Relaxed surfaces of LiCu4In (F-43m)

Miller indices refer to the conventional cell with roughly a = 6.9 Å. A slab's termination, or an adsorbate's site, needn't be the most stable one. Unless it was free, the lattice is the bulk crystal's, which may come from another functional.

A (100) slab (40 Cu, 10 In and 10 Li atoms), relaxed in r2SCAN:
60
Lattice="6.9299 0 0 0 6.9299 0 0 0 31.6647" pbc="T T F"
Li 0 0 7.356
Cu 4.345 0.786 8.159
Cu 6.144 2.585 8.16
Cu 0.786 4.345 8.16
Cu 2.584 6.144 8.159
In 1.803 1.804 8.807
In 5.127 5.126 8.807
Cu 4.327 2.602 9.746
Cu 2.602 4.328 9.746
Cu 6.066 0.862 9.804
Cu 0.864 6.068 9.804
Li 3.465 0 10.684
Li 0 3.465 10.685
Cu 0.865 0.865 11.521
Cu 2.596 2.596 11.488
Cu 4.334 4.334 11.488
Cu 6.065 6.065 11.521
In 5.196 1.735 12.381
In 1.734 5.195 12.381
Cu 2.601 0.878 13.237
Cu 0.878 2.602 13.235
Cu 6.052 4.328 13.235
Cu 4.329 6.052 13.237
Li 0 0 14.109
Li 3.465 3.465 14.092
Cu 4.334 0.865 14.971
Cu 6.065 2.596 14.971
Cu 0.865 4.334 14.971
Cu 2.596 6.065 14.971
In 1.731 1.732 15.832
In 5.199 5.197 15.832
Cu 6.065 0.869 16.694
Cu 4.334 2.6 16.693
Cu 2.596 4.33 16.693
Cu 0.865 6.061 16.694
Li 3.465 0 17.573
Li 0 3.465 17.556
Cu 0.878 0.863 18.429
Cu 2.601 2.587 18.427
Cu 4.329 4.343 18.427
Cu 6.052 6.067 18.429
In 5.196 1.73 19.284
In 1.734 5.2 19.284
Cu 0.865 2.6 20.143
Cu 6.065 4.33 20.143
Cu 2.596 0.869 20.177
Cu 4.334 6.061 20.177
Li 0 0 20.979
Li 3.465 3.465 20.98
Cu 4.327 0.863 21.918
Cu 6.066 2.603 21.861
Cu 0.864 4.327 21.861
Cu 2.602 6.067 21.918
In 1.803 1.661 22.858
In 5.127 5.269 22.858
Cu 6.144 0.88 23.505
Cu 4.345 2.679 23.505
Cu 2.584 4.251 23.505
Cu 0.786 6.05 23.505
Li 0 3.465 24.308

A (311) slab (20 Cu, 5 In and 5 Li atoms), relaxed in r2SCAN with the first 11 atoms held:
30
Lattice="4.9002 0 0 -2.4501 8.126 0 0 0 24.0031" pbc="T T F"
Cu 1.222 2.586 10.302
Cu 3.678 2.586 10.302
Cu 0 6.65 10.307
In 2.45 5.171 10.565
Cu 2.45 0.735 11.349
Li 0 4.432 12.132
Cu 2.45 2.957 12.396
Cu -1.222 7.019 12.391
Cu 1.222 7.019 12.391
In 0 1.477 12.654
Cu 2.45 5.168 13.438
Cu 0 0.014 7.367
Li 2.45 3.739 7.951
Cu 0 2.159 8.279
Cu -1.242 6.301 8.279
Cu 1.242 6.301 8.279
In 2.45 0.74 8.351
Cu 0 4.424 9.235
Li 0 0.011 10.071
Li 2.45 0.708 14.13
Cu 1.222 3.336 14.458
Cu 3.678 3.336 14.458
Cu 2.45 7.368 14.481
In 0 5.897 14.794
Cu 0 1.475 15.542
Li 2.45 5.207 16.328
Cu 0 3.687 16.524
Cu -1.183 7.786 16.465
Cu 1.183 7.786 16.465
In 2.45 2.189 16.715

A (111) slab (16 Cu, 4 In and 4 Li atoms), relaxed in r2SCAN with the first 8 atoms held:
24
Lattice="4.9002 0 0 -2.4501 4.2437 0 0 0 28.8447" pbc="T T F"
In 0 0 12.672
Cu 2.45 1.415 13.176
Li 0 2.829 13.673
Cu 1.228 0.709 15.172
Cu 3.672 0.709 15.172
Cu 2.45 2.826 15.172
In 0 2.829 16.673
Cu 0 0 17.177
Cu 0 1.395 7.287
Cu -1.242 3.546 7.287
Cu 1.242 3.546 7.287
In 2.45 1.415 8.6
Cu 0 2.829 9.213
Li 0 0 9.716
Cu -1.224 2.123 11.177
Cu 1.224 2.123 11.177
Cu 0 4.242 11.177
Li 2.45 1.415 17.666
Cu 0 1.407 19.162
Cu -1.231 3.54 19.162
Cu 1.231 3.54 19.162
In 2.45 1.415 20.706
Cu 0 2.829 21.123
Li 0 0 21.583

A (110) slab (20 Cu, 5 In and 5 Li atoms), relaxed in r2SCAN with the first 12 atoms held:
30
Lattice="4.9002 0 0 0 6.9299 0 0 0 25.3681" pbc="T T F"
Cu 0 2.597 10.842
Cu 2.45 6.062 10.848
Li 0 0 12.07
In 2.45 1.732 12.07
Cu 1.228 4.333 12.07
Cu 3.672 4.333 12.07
Cu 0 2.597 13.298
Cu 2.45 6.062 13.292
Cu 1.222 0.868 14.52
Cu 3.678 0.868 14.52
Li 2.45 3.465 14.52
In 0 5.197 14.52
Li 0 6.886 7.169
Cu 1.234 4.286 7.341
Cu 3.666 4.286 7.341
In 2.45 1.825 7.35
Cu 0 2.509 8.346
Cu 2.45 6.136 8.298
In 0 5.22 9.646
Cu 1.214 0.85 9.662
Cu 3.686 0.85 9.662
Li 2.45 3.516 9.741
Cu 0 2.633 15.713
Cu 2.45 6.024 15.718
Cu 1.235 4.325 17.008
Cu 3.665 4.325 17.008
Li 0 6.867 16.957
In 2.45 1.768 17.05
Cu 0 2.459 18.048
Cu 2.45 6.216 18.038

A (331) slab (28 Cu, 7 In and 7 Li atoms), relaxed in r2SCAN with the first 16 atoms held:
42
Lattice="4.9002 0 0 2.4501 10.6797 0 0 0 25.2678" pbc="T T F"
Cu 1.228 5.342 10.945
Cu 3.672 5.342 10.945
Cu 4.9 10.678 10.949
In 2.45 2.81 11.542
Cu 2.45 7.305 11.739
Li 4.9 1.124 11.939
Cu 4.9 3.933 12.539
Cu 3.678 9.276 12.535
Cu 6.122 9.276 12.535
In 4.9 6.745 13.132
Cu 2.45 0.56 13.328
Li 2.45 5.059 13.529
Cu 1.222 2.531 14.125
Cu 3.678 2.531 14.125
Cu 2.45 7.868 14.129
In 0 0 14.722
Li 0.003 0.006 7.318
Cu 4.899 3.015 7.912
Cu 3.683 8.123 7.914
Cu 6.113 8.123 7.914
In 4.899 5.703 8.381
Cu 4.898 10.08 8.584
Li 2.449 3.914 8.76
Cu 1.223 1.394 9.307
Cu 3.677 1.392 9.305
Cu 2.449 6.65 9.317
In 2.448 9.552 9.988
Cu 4.899 3.323 10.211
Li 4.9 7.872 10.41
Cu 4.902 4.485 14.921
Li 4.9 9.025 14.967
Cu 2.45 1.093 15.688
Cu 3.663 6.47 15.704
Cu 6.149 6.465 15.708
In 2.453 4.015 16.399
Cu 2.453 8.469 16.523
Li 4.902 2.237 16.706
Cu 4.902 5.074 17.255
Cu 3.682 10.396 17.288
Cu 6.122 10.395 17.286
In 4.904 7.944 17.661
Cu 2.452 1.792 17.901

A (531) slab (36 Cu, 9 In and 9 Li atoms), relaxed in r2SCAN with the first 21 atoms held:
54
Lattice="8.4873 0 0 -1.4146 8.3686 0 0 0 24.8796" pbc="T T F"
Cu 2.12 0.362 10.684
Cu 6.364 0.357 10.681
Cu 5.658 4.541 10.687
Li 0 4.304 11.123
Cu 0.003 1.435 11.268
In 7.073 6.934 11.416
Cu 2.12 2.509 11.853
Cu 6.364 2.514 11.855
Cu 1.415 6.693 11.858
Li 4.244 6.456 12.294
Cu 4.247 3.587 12.44
In 4.244 0.717 12.587
Cu 7.073 0.477 13.029
Cu 2.12 4.665 13.027
Cu 6.364 4.661 13.024
Li 1.415 0.239 13.466
Cu 0.003 5.739 13.611
In 0 2.869 13.759
Cu 2.829 2.629 14.201
Cu 2.12 6.813 14.196
Cu 6.364 6.817 14.198
Cu 0.147 6.595 7.325
Cu 4.883 2.237 7.393
Li 2.912 6.197 7.651
In 2.857 0.52 7.941
Cu 2.814 3.307 7.907
Cu 5.618 0.281 8.419
Cu 0.701 4.408 8.384
Cu 4.911 4.386 8.407
Li 7.01 8.319 8.752
Cu 7.065 5.477 8.882
In 7.089 2.653 8.96
Cu 1.298 2.32 9.445
Cu 4.964 6.574 9.492
Cu 0.676 6.543 9.567
Li 4.25 2.169 10.022
Cu 2.846 7.61 10.119
In 2.806 4.785 10.266
Li 5.662 2.434 14.502
Cu 4.264 7.894 14.775
In 4.226 5.032 14.983
Cu 7.073 4.771 15.334
Cu 3.498 0.597 15.385
Cu 7.836 0.558 15.435
Li 1.424 4.496 15.836
Cu 1.408 1.675 15.933
In 0.066 7.232 16.126
Cu 3.619 2.784 16.443
Cu 7.78 2.731 16.514
Cu 2.858 6.947 16.503
Li 5.698 6.714 16.924
Cu 5.686 3.798 17.03
In 5.639 1.05 17.071
Cu -0.668 5.014 17.504

A (211) slab (32 Cu, 8 In and 8 Li atoms), relaxed in r2SCAN with the first 16 atoms held:
48
Lattice="4.9002 0 0 0 12.0029 0 0 0 25.6596" pbc="T T F"
Cu 2.45 0.497 11.414
In 2.45 5.001 11.414
Cu 0 6.503 11.417
Li 2.45 8.002 11.414
Cu 1.228 10.504 12.119
Cu 3.672 10.504 12.119
In 0 1 12.828
Cu 2.45 2.502 12.831
Li 0 4.001 12.828
Cu 0 8.499 12.828
Cu 1.222 6.503 13.534
Cu 3.678 6.503 13.534
Li 2.45 0 14.243
Cu 2.45 4.498 14.243
In 2.45 9.002 14.243
Cu 0 10.504 14.246
Cu 0 0.498 7.407
Cu 1.215 10.537 7.992
Cu 3.685 10.537 7.992
In 2.45 1.032 8.469
Cu 0 2.465 8.646
Li 2.45 4.063 8.598
Cu 2.45 8.508 8.668
Cu 1.249 6.528 9.352
Cu 3.651 6.528 9.352
In 0 8.947 9.914
Cu 0 4.515 9.982
Cu 2.45 10.495 10.043
Li 0 12 10.05
Cu 1.229 2.526 10.705
Cu 3.672 2.526 10.705
Cu 1.233 2.509 14.949
Cu 3.667 2.509 14.949
Li 0 7.982 15.549
Cu 0 0.498 15.644
In 0 4.967 15.721
Cu 2.45 6.486 15.65
Cu 1.23 10.52 16.323
Cu 3.67 10.52 16.323
Cu 0 2.474 17.05
In 2.45 1.063 17.114
Li 2.45 4.045 17.125
Cu 2.45 8.509 17.078
Cu 1.182 6.56 17.676
Cu 3.718 6.56 17.676
In 0 9.003 18.356
Cu 2.45 10.554 18.401
Li 0 11.993 18.389

A (531) slab (36 Cu, 9 In and 9 Li atoms), relaxed in r2SCAN with the first 18 atoms held:
54
Lattice="8.4873 0 0 -1.4146 8.3686 0 0 0 24.4453" pbc="T T F"
Cu 1.415 2.389 10.689
Cu 0.706 6.573 10.684
Cu 4.949 6.578 10.687
Li 4.244 2.152 11.126
Cu 2.832 7.652 11.271
In 2.829 4.782 11.419
Cu 2.12 0.362 11.858
Cu 6.364 0.357 11.855
Cu 5.658 4.541 11.861
Li 0 4.304 12.297
Cu 0.003 1.435 12.442
In 7.073 6.934 12.59
Cu 2.12 2.509 13.027
Cu 6.364 2.514 13.029
Cu 1.415 6.693 13.032
Li 4.244 6.456 13.468
Cu 4.247 3.587 13.614
In 4.244 0.717 13.761
Cu 4.323 4.468 7.315
Cu 3.535 8.357 7.338
Cu 0.626 0.089 7.357
Li 7.131 4.044 7.633
Cu 7.049 1.182 7.83
In 5.666 6.713 7.852
Cu 4.911 2.272 8.299
Cu 0.651 2.232 8.41
Cu -0.07 6.499 8.408
Li 2.739 6.148 8.781
In 2.795 0.482 8.948
Cu 2.811 3.327 8.899
Cu 0.701 4.422 9.5
Cu 5.621 0.269 9.559
Cu 4.923 4.384 9.554
Li 8.481 0.001 10
Cu 7.07 5.472 10.098
In 7.051 2.641 10.261
Cu 7.035 0.48 14.194
Cu 2.104 4.646 14.184
Cu 6.368 4.656 14.184
Li 1.413 0.295 14.493
Cu 0.011 5.738 14.756
In -0.029 2.883 14.979
Cu 2.166 6.734 15.423
Cu 6.309 6.812 15.367
Cu 2.923 2.718 15.467
Li 5.616 2.338 15.904
Cu 4.207 7.871 15.926
In 4.289 5.049 16.038
Cu 3.472 0.545 16.414
Cu 7.797 0.608 16.439
Cu 7.096 4.806 16.49
Cu 1.389 1.604 16.9
Li 1.462 4.534 16.921
In -0.037 7.245 17.061
